Relaxed crystal structures

YbPtAl (Pnma), relaxed in r2SCAN:
{"group": "Pnma", "cell": {"a": 6.96, "b": 4.273, "c": 7.803}, "sites": [["Yb", "4c", 0.0279, 0.25, 0.1776], ["Pt", "4c", 0.2781, 0.25, 0.8795], ["Al", "4c", 0.1419, 0.25, 0.5627]]}

YPtIn (P-62m), relaxed in r2SCAN:
{"group": "P-62m", "cell": {"a": 7.64, "c": 3.86}, "sites": [["Y", "3f", 0.5935, 0, 0], ["In", "3g", 0.2597, 0, 0.5], ["Pt", "2d", "1/3", "2/3", 0.5], ["Pt", "1a", 0, 0, 0]]}

LaPtTl (P-62m), relaxed in r2SCAN:
{"group": "P-62m", "cell": {"a": 7.938, "c": 4.05}, "sites": [["La", "3f", 0.5918, 0, 0], ["Tl", "3g", 0.2557, 0, 0.5], ["Pt", "2d", "1/3", "2/3", 0.5], ["Pt", "1a", 0, 0, 0]]}

AcPtIn (P-62m), relaxed in r2SCAN:
{"group": "P-62m", "cell": {"a": 7.869, "c": 4.323}, "sites": [["Ac", "3f", 0.5838, 0, 0], ["In", "3g", 0.2373, 0, 0.5], ["Pt", "2d", "1/3", "2/3", 0.5], ["Pt", "1a", 0, 0, 0]]}

LaPtGa (Pnma), relaxed in r2SCAN:
{"group": "Pnma", "cell": {"a": 7.281, "b": 4.54, "c": 7.838}, "sites": [["La", "4c", 0.0244, 0.25, 0.195], ["Pt", "4c", 0.2848, 0.25, 0.9003], ["Ga", "4c", 0.1625, 0.25, 0.5748]]}

LaPtGa (P-62m), relaxed in BEEF-vdW:
{"group": "P-62m", "cell": {"a": 7.466, "c": 4.198}, "sites": [["La", "3f", 0.5848, 0, 0], ["Ga", "3g", 0.2344, 0, 0.5], ["Pt", "2d", "1/3", "2/3", 0.5], ["Pt", "1a", 0, 0, 0]]}

LaPtGa (Pnma), relaxed in BEEF-vdW:
{"group": "Pnma", "cell": {"a": 7.295, "b": 4.587, "c": 8.007}, "sites": [["La", "4c", 0.0223, 0.25, 0.1979], ["Pt", "4c", 0.2785, 0.25, 0.9007], ["Ga", "4c", 0.1663, 0.25, 0.5748]]}

AcPtGa (P-62m), relaxed in r2SCAN:
{"group": "P-62m", "cell": {"a": 7.592, "c": 4.25}, "sites": [["Ac", "3f", 0.5796, 0, 0], ["Ga", "3g", 0.2194, 0, 0.5], ["Pt", "2d", "1/3", "2/3", 0.5], ["Pt", "1a", 0, 0, 0]]}
